Relaxed surfaces of Mn2Ir12Co12B (P3)

Miller indices refer to the conventional cell with roughly a = 9.5 Å, c = 4.2 Å. A slab's termination, or an adsorbate's site, needn't be the most stable one. Unless it was free, the lattice is the bulk crystal's, which may come from another functional.

A (0001) slab (3 B, 36 Co, 36 Ir and 6 Mn atoms, net moment 87.3 μB), relaxed in r2SCAN with the first 40 atoms held:
81
Lattice="9.6899 0 0 -4.8449 8.3917 0 0 0 24.957" pbc="T T F"
Ir 0.401 1.627 5.864
Mn 4.845 2.797 5.864
Ir -3.637 7.231 5.864
Ir 3.236 7.926 5.864
Ir 5.58 0.2 6.03
Ir 2.975 0.865 5.985
Ir 7.454 2.144 5.985
Ir 2.228 3.46 6.03
Ir -0.396 4.074 6.034
Ir 6.727 4.732 6.03
Ir 4.106 5.383 5.985
Ir 1.515 6.012 6.034
Ir -1.119 6.698 6.034
B 0 0 6.969
Co 5.963 1.731 8.046
Co 3.363 2.362 8.046
Co 0.769 3.011 8.026
Co 5.209 4.298 8.046
Co -2.622 6.22 8.026
Co 1.853 7.552 8.026
Co 1.597 0.483 8.066
Co 8.473 1.142 8.066
Co -1.99 3.587 8.054
Co 2.733 4.875 8.054
Mn 0 5.594 8.065
Co 4.465 6.767 8.066
Co -0.743 8.321 8.054
Ir 0.383 1.573 10.131
Ir -3.674 7.273 10.131
Ir 3.291 7.937 10.131
Ir 5.579 0.209 10.163
Ir 3.028 0.896 10.186
Ir 7.4 2.174 10.186
Mn 4.845 2.797 10.174
Ir 2.237 3.455 10.163
Ir -0.385 4.071 10.155
Ir 6.719 4.727 10.163
Ir 4.107 5.322 10.186
Ir 1.512 6.023 10.155
Ir -1.127 6.689 10.155
B 0 0 11.374
Mn 0 5.594 12.246
Co 5.964 1.699 12.282
Co 3.334 2.377 12.282
Co 0.749 2.984 12.266
Co -1.961 3.598 12.278
Co 5.237 4.316 12.282
Co 2.709 4.895 12.278
Co -2.635 6.251 12.266
Co 1.886 7.548 12.266
Co -0.749 8.291 12.278
Co 1.62 0.492 12.371
Co 8.454 1.157 12.371
Co 4.461 6.743 12.371
Mn 4.845 2.797 14.341
Ir -0.379 4.073 14.333
Ir 1.508 6.027 14.333
Ir -1.128 6.684 14.333
Ir 5.592 0.2 14.359
Ir 3.039 0.909 14.411
Ir 0.359 1.528 14.416
Ir 7.383 2.178 14.411
Ir 2.222 3.449 14.359
Ir 6.721 4.743 14.359
Ir 4.113 5.305 14.411
Ir -3.702 7.317 14.416
Ir 3.342 7.939 14.416
B 0 0 15.861
Co 5.803 1.664 16.417
Co 3.384 2.534 16.417
Co 0.775 2.999 16.428
Co -1.849 3.666 16.403
Co 5.347 4.194 16.417
Co 2.595 4.957 16.403
Co -2.635 6.221 16.428
Co 1.86 7.563 16.428
Co -0.746 8.161 16.403
Co 1.738 0.644 16.542
Co 8.263 1.183 16.542
Mn 0 5.594 16.478
Co 4.533 6.565 16.542

A (0001) slab (3 B, 36 Co, 36 Ir and 6 Mn atoms, net moment 87.4 μB), relaxed in r2SCAN with the first 41 atoms held:
81
Lattice="9.6899 0 0 -4.8449 8.3917 0 0 0 24.957" pbc="T T F"
Co 1.73 0.635 5.942
Co 8.275 1.18 5.942
Co 4.53 6.576 5.942
Co 5.815 1.67 6.04
Co 3.384 2.521 6.04
Co 0.761 2.983 6.038
Co 5.337 4.201 6.04
Mn 0 5.594 5.977
Co -2.642 6.241 6.038
Co 1.881 7.559 6.038
Co -1.853 3.658 6.059
Co 2.604 4.958 6.059
Co -0.75 8.168 6.059
B 0 0 6.644
Ir 5.592 0.2 8.092
Ir 3.038 0.909 8.064
Ir 0.361 1.528 8.079
Ir 7.384 2.177 8.064
Mn 4.845 2.797 8.111
Ir 2.222 3.449 8.092
Ir -0.379 4.072 8.12
Ir 6.721 4.743 8.092
Ir 4.113 5.306 8.064
Ir 1.509 6.027 8.12
Ir -1.129 6.684 8.12
Ir -3.702 7.315 8.079
Ir 3.341 7.94 8.079
Co 1.643 0.499 10.131
Co 8.437 1.173 10.131
Co 4.456 6.72 10.131
Co 5.936 1.679 10.172
Co 3.331 2.412 10.172
Co 0.761 3.02 10.203
Co -1.942 3.618 10.177
Co 5.268 4.301 10.172
Co 2.683 4.901 10.177
Mn 0 5.594 10.191
Co -2.61 6.222 10.203
Co 1.849 7.541 10.203
Co -0.741 8.265 10.177
B 0 0 11.074
Ir 5.58 0.208 12.308
Ir 3.011 0.894 12.285
Ir 0.381 1.573 12.329
Ir 7.41 2.161 12.285
Mn 4.845 2.797 12.296
Ir 2.235 3.455 12.308
Ir -0.385 4.07 12.295
Ir 6.72 4.729 12.308
Ir 4.113 5.337 12.285
Ir 1.513 6.023 12.295
Ir -1.128 6.691 12.295
Ir -3.673 7.275 12.329
Ir 3.292 7.935 12.329
Co 1.589 0.482 14.401
Co 8.478 1.135 14.401
Co 5.964 1.732 14.417
Co 3.363 2.361 14.417
Co 0.762 3.011 14.437
Co -1.984 3.585 14.407
Co 5.208 4.299 14.417
Co 2.732 4.881 14.407
Mn 0 5.594 14.389
Co -2.619 6.226 14.437
Co 4.468 6.775 14.401
Co 1.856 7.547 14.437
Co -0.748 8.317 14.407
B 0 0 15.51
Ir 5.579 0.2 16.429
Ir 2.229 3.46 16.429
Ir -0.396 4.075 16.427
Ir 6.727 4.731 16.429
Ir 1.513 6.011 16.427
Ir -1.117 6.697 16.427
Ir 2.975 0.864 16.479
Ir 7.454 2.145 16.479
Ir 4.106 5.383 16.479
Ir 0.402 1.63 16.606
Mn 4.845 2.797 16.604
Ir -3.634 7.229 16.606
Ir 3.232 7.925 16.606

A (0001) slab with H2O added as an adsorbate (3 B, 36 Co, 2 H, 36 Ir, 6 Mn and 1 O atoms, net moment 87.4 μB), relaxed in r2SCAN with the first 40 atoms held:
84
Lattice="9.6899 0 0 -4.8449 8.3917 0 0 0 24.957" pbc="T T F"
Ir 0.401 1.627 5.864
Mn 4.845 2.797 5.864
Ir -3.637 7.231 5.864
Ir 3.236 7.926 5.864
Ir 5.58 0.2 6.03
Ir 2.975 0.865 5.985
Ir 7.454 2.144 5.985
Ir 2.228 3.46 6.03
Ir -0.396 4.074 6.034
Ir 6.727 4.732 6.03
Ir 4.106 5.383 5.985
Ir 1.515 6.012 6.034
Ir -1.119 6.698 6.034
B 0 0 6.969
Co 5.963 1.731 8.046
Co 3.363 2.362 8.046
Co 0.769 3.011 8.026
Co 5.209 4.298 8.046
Co -2.622 6.22 8.026
Co 1.853 7.552 8.026
Co 1.597 0.483 8.066
Co 8.473 1.142 8.066
Co -1.99 3.587 8.054
Co 2.733 4.875 8.054
Mn 0 5.594 8.065
Co 4.465 6.767 8.066
Co -0.743 8.321 8.054
Ir 0.383 1.573 10.131
Ir -3.674 7.273 10.131
Ir 3.291 7.937 10.131
Ir 5.579 0.209 10.163
Ir 3.028 0.896 10.186
Ir 7.4 2.174 10.186
Mn 4.845 2.797 10.174
Ir 2.237 3.455 10.163
Ir -0.385 4.071 10.155
Ir 6.719 4.727 10.163
Ir 4.107 5.322 10.186
Ir 1.512 6.023 10.155
Ir -1.127 6.689 10.155
B 0 0.003 11.372
Mn -0.001 5.588 12.245
Co 5.975 1.693 12.285
Co 3.338 2.376 12.274
Co 0.747 2.981 12.267
Co -1.971 3.588 12.285
Co 5.238 4.324 12.276
Co 2.709 4.901 12.271
Co -2.639 6.254 12.264
Co 1.89 7.548 12.264
Co -0.748 8.288 12.275
Co 1.613 0.504 12.377
Co 8.461 1.158 12.381
Co 4.456 6.751 12.371
Mn 4.847 2.804 14.318
Ir 2.231 3.45 14.338
Ir -0.379 4.064 14.338
Ir 1.51 6.023 14.325
Ir -1.129 6.684 14.324
Ir 5.595 0.19 14.352
Ir 3.044 0.907 14.409
Ir 0.358 1.532 14.438
Ir 7.389 2.17 14.438
Ir 6.724 4.752 14.354
Ir 4.114 5.309 14.406
Ir -3.701 7.318 14.411
Ir 3.336 7.944 14.431
B 9.669 0.018 15.867
Co 5.731 1.68 16.381
Co 3.361 2.511 16.421
Co 0.859 3.012 16.415
Co -1.873 3.664 16.402
Co 5.351 4.191 16.408
Co 2.606 4.968 16.397
Co -2.618 6.244 16.429
Co 1.837 7.531 16.426
Co -0.742 8.143 16.405
Co 1.747 0.584 16.533
Mn -0.006 5.584 16.473
Co 4.562 6.561 16.528
Co 8.197 1.121 16.634
O 8.225 1.296 18.751
H -0.745 1.917 18.93
H 7.416 1.756 19.011

A (0001) slab with H2O added as an adsorbate (3 B, 36 Co, 2 H, 36 Ir, 6 Mn and 1 O atoms, net moment 88.4 μB), relaxed in r2SCAN with the first 41 atoms held:
84
Lattice="9.6899 0 0 -4.8449 8.3917 0 0 0 24.957" pbc="T T F"
Co 1.73 0.635 5.942
Co 8.275 1.18 5.942
Co 4.53 6.576 5.942
Co 5.815 1.67 6.04
Co 3.384 2.521 6.04
Co 0.761 2.983 6.038
Co 5.337 4.201 6.04
Mn 0 5.594 5.977
Co -2.642 6.241 6.038
Co 1.881 7.559 6.038
Co -1.853 3.658 6.059
Co 2.604 4.958 6.059
Co -0.75 8.168 6.059
B 0 0 6.644
Ir 5.592 0.2 8.092
Ir 3.038 0.909 8.064
Ir 0.361 1.528 8.079
Ir 7.384 2.177 8.064
Mn 4.845 2.797 8.111
Ir 2.222 3.449 8.092
Ir -0.379 4.072 8.12
Ir 6.721 4.743 8.092
Ir 4.113 5.306 8.064
Ir 1.509 6.027 8.12
Ir -1.129 6.684 8.12
Ir -3.702 7.315 8.079
Ir 3.341 7.94 8.079
Co 1.643 0.499 10.131
Co 8.437 1.173 10.131
Co 4.456 6.72 10.131
Co 5.936 1.679 10.172
Co 3.331 2.412 10.172
Co 0.761 3.02 10.203
Co -1.942 3.618 10.177
Co 5.268 4.301 10.172
Co 2.683 4.901 10.177
Mn 0 5.594 10.191
Co -2.61 6.222 10.203
Co 1.849 7.541 10.203
Co -0.741 8.265 10.177
B 0 0 11.074
Mn 4.845 2.797 12.211
Ir 5.581 0.211 12.331
Ir 3.013 0.901 12.295
Ir 0.381 1.574 12.327
Ir 7.403 2.159 12.294
Ir 2.237 3.452 12.329
Ir -0.385 4.069 12.283
Ir 6.716 4.728 12.33
Ir 4.118 5.332 12.294
Ir 1.513 6.024 12.284
Ir -1.129 6.691 12.284
Ir -3.673 7.275 12.326
Ir 3.291 7.935 12.326
Co 1.593 0.508 14.393
Co 8.455 1.124 14.392
Co 5.898 1.815 14.447
Co 3.464 2.375 14.448
Co 0.753 3.001 14.427
Co -1.925 3.595 14.396
Co 5.169 4.201 14.447
Co 2.695 4.924 14.399
Mn 0 5.595 14.381
Co -2.622 6.245 14.427
Co 4.489 6.758 14.392
Co 1.872 7.542 14.428
Co -0.77 8.264 14.399
B 4.845 8.389 15.489
Ir 5.577 0.202 16.407
Ir 2.23 3.461 16.405
Ir -0.386 4.077 16.426
Ir 6.727 4.731 16.402
Ir 1.506 6.022 16.426
Ir -1.123 6.687 16.427
Ir 2.977 0.864 16.463
Ir 7.454 2.148 16.457
Ir 4.102 5.382 16.462
Ir 0.396 1.628 16.589
Ir -3.634 7.233 16.593
Ir 3.235 7.922 16.593
Mn 4.839 2.797 16.909
O 5.116 2.854 19.098
H 5.756 2.167 19.327
H 5.55 3.693 19.305

A (0001) slab with H2O added as an adsorbate (3 B, 36 Co, 2 H, 36 Ir, 6 Mn and 1 O atoms, net moment 87.5 μB), relaxed in r2SCAN with the first 41 atoms held:
84
Lattice="9.6899 0 0 -4.8449 8.3917 0 0 0 24.957" pbc="T T F"
Co 1.73 0.635 5.942
Co 8.275 1.18 5.942
Co 4.53 6.576 5.942
Co 5.815 1.67 6.04
Co 3.384 2.521 6.04
Co 0.761 2.983 6.038
Co 5.337 4.201 6.04
Mn 0 5.594 5.977
Co -2.642 6.241 6.038
Co 1.881 7.559 6.038
Co -1.853 3.658 6.059
Co 2.604 4.958 6.059
Co -0.75 8.168 6.059
B 0 0 6.644
Ir 5.592 0.2 8.092
Ir 3.038 0.909 8.064
Ir 0.361 1.528 8.079
Ir 7.384 2.177 8.064
Mn 4.845 2.797 8.111
Ir 2.222 3.449 8.092
Ir -0.379 4.072 8.12
Ir 6.721 4.743 8.092
Ir 4.113 5.306 8.064
Ir 1.509 6.027 8.12
Ir -1.129 6.684 8.12
Ir -3.702 7.315 8.079
Ir 3.341 7.94 8.079
Co 1.643 0.499 10.131
Co 8.437 1.173 10.131
Co 4.456 6.72 10.131
Co 5.936 1.679 10.172
Co 3.331 2.412 10.172
Co 0.761 3.02 10.203
Co -1.942 3.618 10.177
Co 5.268 4.301 10.172
Co 2.683 4.901 10.177
Mn 0 5.594 10.191
Co -2.61 6.222 10.203
Co 1.849 7.541 10.203
Co -0.741 8.265 10.177
B 0 0 11.074
Ir 5.578 0.205 12.315
Ir 3.007 0.893 12.28
Ir 0.384 1.573 12.331
Ir 7.411 2.159 12.284
Mn 4.843 2.797 12.298
Ir 2.233 3.456 12.307
Ir -0.388 4.068 12.295
Ir 6.721 4.729 12.306
Ir 4.113 5.339 12.283
Ir 1.515 6.021 12.293
Ir -1.129 6.695 12.298
Ir -3.675 7.273 12.331
Ir 3.288 7.938 12.325
Co 1.607 0.481 14.413
Co 8.474 1.13 14.398
Co 5.964 1.736 14.411
Co 3.345 2.346 14.422
Co 0.77 3.008 14.432
Co -1.982 3.585 14.404
Co 5.211 4.301 14.412
Co 2.735 4.874 14.409
Mn 0.004 5.597 14.384
Co -2.621 6.219 14.434
Co 4.459 6.774 14.397
Co 1.866 7.539 14.434
Co -0.771 8.331 14.417
B -4.841 8.391 15.502
Ir 5.589 0.198 16.415
Ir 2.219 3.469 16.427
Ir -0.393 4.079 16.423
Ir 6.725 4.726 16.428
Ir 1.512 6.016 16.427
Ir -1.118 6.68 16.421
Ir 2.989 0.878 16.513
Ir 7.45 2.143 16.475
Ir 4.107 5.383 16.477
Ir 0.387 1.635 16.595
Mn 4.845 2.803 16.581
Ir -3.639 7.218 16.597
Ir 3.24 7.925 16.608
O 3.071 0.876 18.974
H 2.117 0.896 19.129
H -1.517 8.348 19.122

A (0001) slab (3 B, 36 Co, 36 Ir and 6 Mn atoms, net moment 88.3 μB), relaxed in r2SCAN with the first 41 atoms held:
81
Lattice="9.6899 0 0 -4.8449 8.3917 0 0 0 24.957" pbc="T T F"
Co 1.73 0.635 5.942
Co 8.275 1.18 5.942
Co 4.53 6.576 5.942
Co 5.815 1.67 6.04
Co 3.384 2.521 6.04
Co 0.761 2.983 6.038
Co 5.337 4.201 6.04
Mn 0 5.594 5.977
Co -2.642 6.241 6.038
Co 1.881 7.559 6.038
Co -1.853 3.658 6.059
Co 2.604 4.958 6.059
Co -0.75 8.168 6.059
B 0 0 6.644
Ir 5.592 0.2 8.092
Ir 3.038 0.909 8.064
Ir 0.361 1.528 8.079
Ir 7.384 2.177 8.064
Mn 4.845 2.797 8.111
Ir 2.222 3.449 8.092
Ir -0.379 4.072 8.12
Ir 6.721 4.743 8.092
Ir 4.113 5.306 8.064
Ir 1.509 6.027 8.12
Ir -1.129 6.684 8.12
Ir -3.702 7.315 8.079
Ir 3.341 7.94 8.079
Co 1.643 0.499 10.131
Co 8.437 1.173 10.131
Co 4.456 6.72 10.131
Co 5.936 1.679 10.172
Co 3.331 2.412 10.172
Co 0.761 3.02 10.203
Co -1.942 3.618 10.177
Co 5.268 4.301 10.172
Co 2.683 4.901 10.177
Mn 0 5.594 10.191
Co -2.61 6.222 10.203
Co 1.849 7.541 10.203
Co -0.741 8.265 10.177
B 0 0 11.074
Mn 4.845 2.797 12.222
Ir 5.581 0.21 12.326
Ir 3.013 0.899 12.292
Ir 0.382 1.573 12.328
Ir 7.405 2.16 12.292
Ir 2.236 3.453 12.326
Ir -0.385 4.068 12.285
Ir 6.718 4.729 12.326
Ir 4.117 5.333 12.292
Ir 1.515 6.024 12.285
Ir -1.129 6.692 12.285
Ir -3.674 7.275 12.328
Ir 3.292 7.936 12.328
Co 1.598 0.504 14.395
Co 8.455 1.131 14.395
Co 5.916 1.796 14.433
Co 3.442 2.37 14.432
Co 0.754 3.001 14.431
Co -1.934 3.594 14.402
Co 5.176 4.226 14.433
Co 2.7 4.919 14.402
Mn 0 5.595 14.382
Co -2.623 6.239 14.431
Co 4.483 6.755 14.395
Co 1.869 7.545 14.431
Co -0.765 8.271 14.402
B -4.845 8.391 15.483
Ir 5.577 0.207 16.413
Ir 2.235 3.458 16.413
Ir -0.385 4.078 16.425
Ir 6.722 4.727 16.413
Ir 1.506 6.02 16.425
Ir -1.122 6.686 16.425
Ir 2.981 0.869 16.469
Ir 7.447 2.148 16.469
Ir 4.106 5.376 16.47
Ir 0.395 1.626 16.589
Ir -3.635 7.237 16.59
Ir 3.239 7.921 16.59
Mn 4.845 2.797 16.777

A (0001) slab with NH3 added as an adsorbate (3 B, 36 Co, 3 H, 36 Ir, 6 Mn and 1 N atoms, net moment 87.4 μB), relaxed in r2SCAN with the first 41 atoms held:
85
Lattice="9.6899 0 0 -4.8449 8.3917 0 0 0 24.957" pbc="T T F"
Co 1.73 0.635 5.942
Co 8.275 1.18 5.942
Co 4.53 6.576 5.942
Co 5.815 1.67 6.04
Co 3.384 2.521 6.04
Co 0.761 2.983 6.038
Co 5.337 4.201 6.04
Mn 0 5.594 5.977
Co -2.642 6.241 6.038
Co 1.881 7.559 6.038
Co -1.853 3.658 6.059
Co 2.604 4.958 6.059
Co -0.75 8.168 6.059
B 0 0 6.644
Ir 5.592 0.2 8.092
Ir 3.038 0.909 8.064
Ir 0.361 1.528 8.079
Ir 7.384 2.177 8.064
Mn 4.845 2.797 8.111
Ir 2.222 3.449 8.092
Ir -0.379 4.072 8.12
Ir 6.721 4.743 8.092
Ir 4.113 5.306 8.064
Ir 1.509 6.027 8.12
Ir -1.129 6.684 8.12
Ir -3.702 7.315 8.079
Ir 3.341 7.94 8.079
Co 1.643 0.499 10.131
Co 8.437 1.173 10.131
Co 4.456 6.72 10.131
Co 5.936 1.679 10.172
Co 3.331 2.412 10.172
Co 0.761 3.02 10.203
Co -1.942 3.618 10.177
Co 5.268 4.301 10.172
Co 2.683 4.901 10.177
Mn 0 5.594 10.191
Co -2.61 6.222 10.203
Co 1.849 7.541 10.203
Co -0.741 8.265 10.177
B 0 0 11.074
Ir 5.579 0.204 12.306
Ir 3.006 0.888 12.287
Ir 0.387 1.575 12.319
Ir 7.411 2.156 12.286
Mn 4.844 2.796 12.292
Ir 2.23 3.457 12.315
Ir -0.388 4.066 12.297
Ir 6.72 4.729 12.304
Ir 4.114 5.343 12.287
Ir 1.517 6.021 12.296
Ir -1.129 6.692 12.297
Ir -3.674 7.272 12.334
Ir 3.289 7.939 12.332
Co 1.561 0.525 14.403
Co 8.528 1.157 14.399
Co 5.978 1.717 14.413
Co 3.369 2.369 14.406
Co 0.736 2.984 14.445
Co -1.98 3.585 14.402
Co 5.206 4.305 14.41
Co 2.731 4.893 14.404
Mn 0.005 5.586 14.382
Co -2.621 6.225 14.434
Co 4.464 6.796 14.409
Co 1.858 7.55 14.434
Co -0.756 8.315 14.403
B 0.012 0.033 15.546
Ir 5.577 0.191 16.428
Ir 2.244 3.451 16.414
Ir -0.4 4.082 16.412
Ir 6.724 4.723 16.426
Ir 1.509 6.006 16.424
Ir -1.117 6.677 16.428
Ir 2.998 0.861 16.467
Ir 7.432 2.145 16.474
Ir 4.104 5.376 16.476
Mn 4.853 2.792 16.567
Ir -3.627 7.218 16.607
Ir 3.228 7.914 16.609
Ir 0.402 1.609 16.728
N 0.385 1.733 18.9
H -0.46 1.292 19.247
H 0.404 2.699 19.207
H 1.192 1.247 19.276

A (0001) slab with NH3 added as an adsorbate (3 B, 36 Co, 3 H, 36 Ir, 6 Mn and 1 N atoms, net moment 87.2 μB), relaxed in r2SCAN with the first 40 atoms held:
85
Lattice="9.6899 0 0 -4.8449 8.3917 0 0 0 24.957" pbc="T T F"
Ir 0.401 1.627 5.864
Mn 4.845 2.797 5.864
Ir -3.637 7.231 5.864
Ir 3.236 7.926 5.864
Ir 5.58 0.2 6.03
Ir 2.975 0.865 5.985
Ir 7.454 2.144 5.985
Ir 2.228 3.46 6.03
Ir -0.396 4.074 6.034
Ir 6.727 4.732 6.03
Ir 4.106 5.383 5.985
Ir 1.515 6.012 6.034
Ir -1.119 6.698 6.034
B 0 0 6.969
Co 5.963 1.731 8.046
Co 3.363 2.362 8.046
Co 0.769 3.011 8.026
Co 5.209 4.298 8.046
Co -2.622 6.22 8.026
Co 1.853 7.552 8.026
Co 1.597 0.483 8.066
Co 8.473 1.142 8.066
Co -1.99 3.587 8.054
Co 2.733 4.875 8.054
Mn 0 5.594 8.065
Co 4.465 6.767 8.066
Co -0.743 8.321 8.054
Ir 0.383 1.573 10.131
Ir -3.674 7.273 10.131
Ir 3.291 7.937 10.131
Ir 5.579 0.209 10.163
Ir 3.028 0.896 10.186
Ir 7.4 2.174 10.186
Mn 4.845 2.797 10.174
Ir 2.237 3.455 10.163
Ir -0.385 4.071 10.155
Ir 6.719 4.727 10.163
Ir 4.107 5.322 10.186
Ir 1.512 6.023 10.155
Ir -1.127 6.689 10.155
B -4.841 8.389 11.371
Mn -0.003 5.602 12.248
Co 5.973 1.691 12.275
Co 3.324 2.362 12.283
Co 0.746 2.98 12.261
Co -1.956 3.598 12.267
Co 5.236 4.312 12.275
Co 2.708 4.898 12.273
Co -2.633 6.258 12.271
Co 1.892 7.549 12.265
Co -0.749 8.304 12.286
Co 1.616 0.476 12.389
Co 8.474 1.164 12.366
Co 4.481 6.743 12.383
Mn 4.851 2.791 14.312
Ir 2.211 3.446 14.345
Ir -0.386 4.072 14.324
Ir 6.716 4.733 14.336
Ir 1.512 6.026 14.328
Ir -1.139 6.69 14.348
Ir 5.603 0.193 14.356
Ir 3.03 0.904 14.447
Ir 0.37 1.53 14.433
Ir 7.389 2.174 14.399
Ir 4.105 5.301 14.415
Ir 3.345 7.945 14.396
Ir -3.7 7.312 14.461
B 0.053 0.019 15.881
Co 5.807 1.691 16.403
Co 3.449 2.597 16.373
Co 0.743 3.063 16.419
Co -1.849 3.639 16.392
Co 5.326 4.245 16.423
Co 2.572 4.919 16.407
Co -2.672 6.117 16.42
Co 1.879 7.487 16.423
Co -0.705 8.201 16.408
Co 8.236 1.142 16.516
Mn -0.009 5.601 16.476
Co 4.343 6.632 16.524
Co 1.723 0.805 16.665
N 1.805 0.692 18.714
H -2.875 8.125 19.002
H 0.919 0.991 19.108
H 2.537 1.269 19.112

A (0001) slab with NH3 added as an adsorbate (3 B, 36 Co, 3 H, 36 Ir, 6 Mn and 1 N atoms, net moment 88.4 μB), relaxed in r2SCAN with the first 41 atoms held:
85
Lattice="9.6899 0 0 -4.8449 8.3917 0 0 0 24.957" pbc="T T F"
Co 1.73 0.635 5.942
Co 8.275 1.18 5.942
Co 4.53 6.576 5.942
Co 5.815 1.67 6.04
Co 3.384 2.521 6.04
Co 0.761 2.983 6.038
Co 5.337 4.201 6.04
Mn 0 5.594 5.977
Co -2.642 6.241 6.038
Co 1.881 7.559 6.038
Co -1.853 3.658 6.059
Co 2.604 4.958 6.059
Co -0.75 8.168 6.059
B 0 0 6.644
Ir 5.592 0.2 8.092
Ir 3.038 0.909 8.064
Ir 0.361 1.528 8.079
Ir 7.384 2.177 8.064
Mn 4.845 2.797 8.111
Ir 2.222 3.449 8.092
Ir -0.379 4.072 8.12
Ir 6.721 4.743 8.092
Ir 4.113 5.306 8.064
Ir 1.509 6.027 8.12
Ir -1.129 6.684 8.12
Ir -3.702 7.315 8.079
Ir 3.341 7.94 8.079
Co 1.643 0.499 10.131
Co 8.437 1.173 10.131
Co 4.456 6.72 10.131
Co 5.936 1.679 10.172
Co 3.331 2.412 10.172
Co 0.761 3.02 10.203
Co -1.942 3.618 10.177
Co 5.268 4.301 10.172
Co 2.683 4.901 10.177
Mn 0 5.594 10.191
Co -2.61 6.222 10.203
Co 1.849 7.541 10.203
Co -0.741 8.265 10.177
B 0 0 11.074
Mn 4.845 2.797 12.212
Ir 5.582 0.212 12.33
Ir 3.013 0.9 12.295
Ir 0.381 1.574 12.326
Ir 7.404 2.16 12.295
Ir 2.237 3.452 12.33
Ir -0.384 4.069 12.284
Ir 6.716 4.728 12.33
Ir 4.118 5.332 12.295
Ir 1.514 6.024 12.284
Ir -1.129 6.691 12.284
Ir -3.672 7.275 12.326
Ir 3.291 7.935 12.326
Co 1.59 0.508 14.391
Co 8.455 1.123 14.391
Co 5.898 1.814 14.448
Co 3.467 2.377 14.448
Co 0.75 2.999 14.427
Co -1.927 3.595 14.397
Co 5.17 4.201 14.447
Co 2.696 4.926 14.397
Mn 0 5.595 14.382
Co -2.622 6.244 14.427
Co 4.49 6.761 14.391
Co 1.873 7.542 14.427
Co -0.768 8.264 14.398
B 0 0 15.491
Ir 5.578 0.201 16.404
Ir 2.23 3.462 16.403
Ir -0.384 4.077 16.428
Ir 6.728 4.731 16.403
Ir 1.507 6.021 16.428
Ir -1.122 6.687 16.428
Ir 2.978 0.863 16.459
Ir 7.455 2.148 16.459
Ir 4.103 5.383 16.459
Ir 0.398 1.63 16.593
Ir -3.633 7.233 16.593
Ir 3.236 7.922 16.592
Mn 4.846 2.798 16.918
N 4.846 2.813 19.102
H 5.482 2.113 19.469
H 3.918 2.618 19.464
H 5.137 3.719 19.453
